Relaxed point defects in Ti3Cr2Tc2 (R-3m)

Each is one defect in a periodic cell, named by the atoms that it adds and removes. Nearby atoms may have rearranged, and its site needn't be the most stable one. Unless it was free, the lattice is the bulk crystal's, which may come from another functional.

One Ti vacancy (Cr28Tc28Ti41, net moment 0.8 μB), relaxed in r2SCAN:
97
Lattice="8.6117 7.458 0 2.1529 -11.1869 0 0 -2.486 -12.7866" pbc="T T T"
Ti 8.612 4.966 -12.773
Tc 2.153 -8.701 -11.831
Tc 6.458 -8.699 -11.831
Tc 4.304 -4.973 -11.831
Tc 8.607 -4.972 -11.819
Tc 2.159 -1.242 -11.819
Tc 6.461 -1.243 -11.832
Tc 8.612 2.48 -11.826
Ti 2.153 -11.178 -11.032
Ti 4.305 -7.457 -11.038
Ti 8.604 -7.466 -11.032
Ti 2.16 -3.736 -11.031
Ti 6.45 -3.726 -11.043
Ti 4.314 0.007 -11.045
Ti 8.614 -0.007 -11.045
Cr 4.302 -9.935 -9.949
Cr 2.163 -6.217 -9.948
Cr 6.452 -6.222 -9.948
Cr 4.313 -2.491 -9.947
Cr 8.613 -2.477 -9.947
Cr 6.451 1.24 -9.947
Cr 8.612 4.971 -9.84
Cr 8.564 -4.945 -9.253
Cr 2.201 -1.216 -9.254
Cr 8.612 2.43 -9.256
Cr 2.153 -8.714 -9.214
Cr 6.47 -8.696 -9.214
Cr 4.295 -4.966 -9.214
Cr 6.459 -1.243 -9.219
Ti 2.151 -11.239 -8.118
Ti 4.306 -7.459 -8.142
Ti 2.11 -3.701 -8.118
Ti 6.464 -3.731 -8.129
Ti 4.302 -0.003 -8.129
Ti 8.611 0.005 -8.129
Ti 6.505 3.752 -8.118
Tc 4.282 -9.968 -7.339
Tc 2.145 -6.183 -7.339
Tc 6.491 -6.225 -7.339
Tc 4.277 -2.496 -7.335
Tc 8.635 -2.507 -7.335
Tc 6.465 1.272 -7.335
Ti 2.152 -8.688 -6.401
Ti 6.447 -8.71 -6.401
Ti 4.318 -4.978 -6.402
Ti 8.637 -4.987 -6.374
Ti 2.129 -1.257 -6.375
Ti 6.459 -1.243 -6.388
Ti 8.612 2.516 -6.376
Tc 2.152 -11.236 -5.412
Tc 4.306 -7.459 -5.449
Tc 2.111 -3.704 -5.413
Tc 6.473 -3.738 -5.442
Tc 4.292 -0.008 -5.442
Tc 8.612 0.015 -5.442
Tc 6.501 3.752 -5.413
Ti 4.301 -9.945 -4.645
Ti 2.156 -6.21 -4.648
Ti 6.461 -6.221 -4.648
Ti 4.305 -2.491 -4.65
Ti 8.616 -2.485 -4.648
Ti 6.456 1.246 -4.65
Tc 8.612 4.972 -4.593
Cr 2.152 -8.711 -3.566
Cr 4.3 -4.968 -3.57
Cr 8.633 -4.985 -3.566
Cr 2.131 -1.255 -3.567
Cr 6.46 -1.244 -3.564
Cr 4.312 2.488 -3.567
Cr 8.612 2.512 -3.568
Cr 2.153 -11.182 -2.809
Cr 4.305 -7.46 -2.834
Cr 2.159 -3.731 -2.814
Cr 6.467 -3.735 -2.838
Cr 4.297 -0.005 -2.837
Cr 8.614 0.007 -2.837
Cr 6.453 3.726 -2.813
Ti 8.612 4.974 -1.779
Ti 2.153 -6.219 -1.744
Ti 6.455 -6.211 -1.744
Ti 4.308 -2.485 -1.745
Ti 8.611 -2.487 -1.736
Ti 2.155 1.242 -1.734
Ti 6.46 1.239 -1.745
Tc 4.304 -4.971 -0.954
Tc 6.459 -1.244 -0.953
Tc 4.307 2.486 -0.952
Tc 8.613 2.486 -0.961
Tc 2.153 -8.705 -0.942
Tc 8.613 -4.972 -0.95
Tc 2.151 -1.243 -0.95
Ti 4.305 -7.455 0.001
Ti 2.152 -3.728 -0.001
Ti 6.453 -3.731 0.001
Ti 4.31 -0.001 0
Ti 8.614 -0.001 0
Ti 6.461 3.731 -0.001

One Cr vacancy (Cr27Tc28Ti42, net moment 1.8 μB), relaxed in r2SCAN:
97
Lattice="8.6117 7.458 0 2.1529 -11.1869 0 0 -2.486 -12.7866" pbc="T T T"
Ti 4.302 -9.943 -12.78
Ti 2.153 -6.212 -12.781
Ti 6.459 -6.219 -12.78
Ti 4.304 -2.49 -12.782
Ti 8.615 -2.487 -12.782
Ti 6.461 1.247 -12.783
Ti 8.612 4.968 -12.772
Tc 2.154 -8.707 -11.824
Tc 6.463 -8.696 -11.824
Tc 4.299 -4.971 -11.824
Tc 8.6 -4.968 -11.834
Tc 2.165 -1.238 -11.834
Tc 6.46 -1.243 -11.831
Tc 8.612 2.472 -11.835
Ti 2.153 -11.221 -11.016
Ti 4.305 -7.458 -11.041
Ti 8.641 -7.442 -11.014
Ti 2.124 -3.714 -11.014
Ti 6.449 -3.729 -11.041
Ti 4.312 0.007 -11.042
Ti 8.616 -0.008 -11.041
Cr 4.311 -9.945 -9.947
Cr 2.149 -6.219 -9.946
Cr 6.457 -6.21 -9.946
Cr 4.303 -2.48 -9.946
Cr 8.608 -2.492 -9.946
Cr 6.466 1.242 -9.945
Tc 8.612 4.97 -9.906
Cr 8.585 -4.958 -9.261
Cr 2.179 -1.228 -9.261
Cr 8.613 2.455 -9.26
Cr 2.156 -8.731 -9.219
Cr 6.483 -8.684 -9.218
Cr 4.279 -4.961 -9.218
Cr 6.459 -1.244 -9.223
Ti 2.152 -11.275 -8.097
Ti 4.306 -7.459 -8.139
Ti 2.078 -3.685 -8.094
Ti 6.455 -3.73 -8.14
Ti 4.308 0.003 -8.141
Ti 8.614 -0.004 -8.139
Ti 6.536 3.772 -8.095
Tc 4.3 -9.963 -7.356
Tc 2.141 -6.201 -7.355
Tc 6.478 -6.212 -7.356
Tc 4.282 -2.484 -7.354
Tc 8.622 -2.509 -7.355
Tc 6.473 1.262 -7.355
Ti 2.155 -8.714 -6.407
Ti 6.468 -8.694 -6.408
Ti 4.294 -4.969 -6.407
Ti 8.607 -4.97 -6.371
Ti 2.158 -1.239 -6.371
Ti 6.459 -1.244 -6.397
Ti 8.613 2.481 -6.371
Tc 4.306 -7.458 -5.452
Tc 2.154 -11.182 -5.435
Tc 2.158 -3.734 -5.434
Tc 6.458 -3.73 -5.448
Tc 4.306 0 -5.449
Tc 8.612 -0.001 -5.448
Tc 6.454 3.726 -5.435
Ti 4.316 -9.941 -4.653
Ti 2.151 -6.227 -4.653
Ti 6.452 -6.208 -4.653
Ti 4.31 -2.48 -4.651
Ti 8.603 -2.485 -4.651
Ti 6.462 1.235 -4.652
Ti 8.612 4.972 -4.718
Cr 2.154 -8.696 -3.555
Cr 4.311 -4.977 -3.551
Cr 8.614 -4.973 -3.568
Cr 2.15 -1.245 -3.569
Cr 6.458 -1.244 -3.561
Cr 4.3 2.484 -3.554
Cr 8.612 2.488 -3.567
Cr 2.153 -11.194 -2.831
Cr 4.305 -7.46 -2.831
Cr 2.147 -3.726 -2.832
Cr 6.463 -3.73 -2.831
Cr 4.304 -0.004 -2.832
Cr 8.611 0 -2.832
Cr 6.465 3.734 -2.834
Ti 8.612 4.973 -1.763
Ti 2.15 -6.217 -1.739
Ti 6.464 -6.215 -1.74
Ti 4.304 -2.484 -1.741
Ti 8.613 -2.489 -1.745
Ti 2.151 1.239 -1.744
Ti 6.46 1.243 -1.742
Tc 4.305 -4.972 -0.95
Tc 6.456 -1.244 -0.955
Tc 4.309 2.489 -0.953
Tc 8.614 2.484 -0.955
Tc 2.153 -8.708 -0.946
Tc 8.616 -4.971 -0.947
Tc 2.148 -1.243 -0.947

One Tc vacancy (Cr28Tc27Ti42, net moment 0.4 μB), relaxed in r2SCAN:
97
Lattice="8.6117 7.458 0 2.1529 -11.1869 0 0 -2.486 -12.7866" pbc="T T T"
Ti 0 -2.49 -12.783
Tc 2.154 -8.702 -11.84
Tc 6.458 -8.698 -11.839
Tc 4.303 -4.973 -11.839
Tc 8.607 -4.971 -11.831
Tc 2.158 -1.241 -11.832
Tc 6.46 -1.242 -11.842
Tc 8.612 2.481 -11.833
Ti 6.448 -3.726 -11.052
Ti 4.314 0.008 -11.053
Ti 8.614 -0.01 -11.052
Ti 2.153 -11.179 -11.039
Ti 4.305 -7.458 -11.043
Ti 8.605 -7.463 -11.037
Ti 2.16 -3.735 -11.037
Cr 4.306 -9.936 -9.954
Cr 2.159 -6.219 -9.952
Cr 6.451 -6.218 -9.953
Cr 4.309 -2.488 -9.955
Cr 8.613 -2.482 -9.955
Cr 6.455 1.243 -9.954
Cr 8.612 4.971 -9.876
Cr 8.562 -4.944 -9.265
Cr 2.202 -1.215 -9.265
Cr 8.612 2.428 -9.264
Cr 2.155 -8.728 -9.221
Cr 6.48 -8.686 -9.221
Cr 4.282 -4.961 -9.221
Cr 6.459 -1.243 -9.233
Ti 2.152 -11.272 -8.112
Ti 4.306 -7.459 -8.143
Ti 2.079 -3.685 -8.109
Ti 6.449 -3.726 -8.142
Ti 4.314 0.007 -8.142
Ti 8.614 -0.01 -8.141
Ti 6.534 3.771 -8.11
Tc 4.3 -9.961 -7.365
Tc 2.141 -6.202 -7.365
Tc 6.476 -6.211 -7.365
Tc 4.283 -2.483 -7.362
Tc 8.621 -2.507 -7.363
Tc 6.472 1.261 -7.362
Ti 2.156 -8.714 -6.411
Ti 6.468 -8.693 -6.412
Ti 4.294 -4.969 -6.412
Ti 8.605 -4.968 -6.373
Ti 2.16 -1.238 -6.374
Ti 6.459 -1.243 -6.401
Ti 8.612 2.479 -6.374
Tc 4.306 -7.459 -5.46
Tc 6.459 -3.729 -5.456
Tc 4.305 0 -5.457
Tc 8.612 0 -5.456
Tc 2.154 -11.183 -5.446
Tc 2.156 -3.732 -5.447
Tc 6.455 3.728 -5.448
Ti 4.315 -9.942 -4.658
Ti 2.15 -6.224 -4.659
Ti 6.452 -6.208 -4.659
Ti 4.311 -2.481 -4.656
Ti 8.605 -2.484 -4.655
Ti 6.461 1.236 -4.656
Ti 8.611 4.972 -4.731
Cr 2.154 -8.697 -3.56
Cr 4.31 -4.976 -3.563
Cr 8.616 -4.973 -3.574
Cr 2.149 -1.244 -3.574
Cr 6.459 -1.243 -3.566
Cr 4.3 2.484 -3.56
Cr 8.611 2.491 -3.574
Cr 2.154 -11.194 -2.835
Cr 4.305 -7.459 -2.839
Cr 2.147 -3.725 -2.841
Cr 6.462 -3.73 -2.838
Cr 4.304 -0.003 -2.837
Cr 8.612 0.001 -2.838
Cr 6.464 3.734 -2.839
Ti 4.304 -2.487 -1.75
Ti 6.459 1.243 -1.751
Ti 8.613 4.974 -1.762
Ti 2.152 -6.214 -1.75
Ti 6.461 -6.213 -1.75
Ti 8.613 -2.489 -1.743
Ti 2.151 1.24 -1.743
Tc 2.153 -8.704 -0.952
Tc 4.304 -4.971 -0.961
Tc 8.614 -4.972 -0.954
Tc 2.152 -1.244 -0.954
Tc 6.458 -1.244 -0.963
Tc 4.308 2.488 -0.961
Tc 8.613 2.486 -0.964
Ti 4.304 -7.454 -0.004
Ti 2.154 -3.728 -0.005
Ti 6.456 -3.732 -0.003
Ti 4.307 -0.002 -0.005
Ti 8.613 0.001 -0.005
Ti 6.46 3.732 -0.007
